Relaxed point defects in LaNi4Ca (F-43m)

Each is one defect in a periodic cell, named by the atoms that it adds and removes. Nearby atoms may have rearranged, and its site needn't be the most stable one. Unless it was free, the lattice is the bulk crystal's, which may come from another functional.

One interstitial H atom (Ca8HLa8Ni32), relaxed in r2SCAN with the lattice free:
49
Lattice="7.2255 0 -7.2255 -7.2255 -7.2255 0 0 7.2255 -7.2255" pbc="T T T"
La 3.624 3.619 -14.442
La 7.213 7.209 -14.442
Ca 1.806 1.801 -12.637
Ca 5.418 5.414 -12.648
Ni 0.897 -0.905 -11.741
Ni -0.9 0.892 -11.741
Ni 4.512 2.71 -11.741
Ni 2.715 4.507 -11.741
La 7.213 3.619 -10.853
La 3.624 7.209 -10.853
La -0.001 3.607 -10.841
Ni -0.9 -0.905 -9.944
Ni 0.897 0.892 -9.944
Ni 2.714 2.71 -9.944
Ni 4.512 4.507 -9.944
Ca 1.806 -1.801 -9.035
Ca -1.797 1.801 -9.035
Ca 5.408 1.801 -9.035
Ca 1.806 5.403 -9.035
Ni 0.843 -4.461 -8.072
Ni -0.907 -2.712 -8.127
Ni -2.707 -0.911 -8.127
Ni 4.512 -0.905 -8.126
Ni -4.457 0.838 -8.072
Ni 2.714 0.892 -8.126
Ni 0.897 2.71 -8.126
Ni -0.9 4.507 -8.126
La -0.001 -0.005 -7.229
La 3.612 3.607 -7.229
Ni -0.907 -4.516 -6.322
Ni 0.897 -2.712 -6.322
Ni -4.511 -0.911 -6.322
Ni 2.715 -0.905 -6.329
Ni -2.707 0.893 -6.322
Ni 4.512 0.892 -6.329
Ni -0.9 2.71 -6.329
Ni 0.897 4.507 -6.329
Ca -1.807 -1.812 -5.422
Ca 1.806 1.801 -5.433
Ni -2.707 -4.516 -4.522
Ni -4.511 -2.712 -4.522
Ni 0.897 -0.911 -4.522
Ni -0.907 0.893 -4.522
La -3.614 -0.005 -3.616
Ni -4.457 -4.461 -2.773
Ni 0.843 0.838 -2.773
Ni -2.707 -2.712 -2.718
Ni -0.907 -0.911 -2.718
H -5.42 -5.424 -1.809
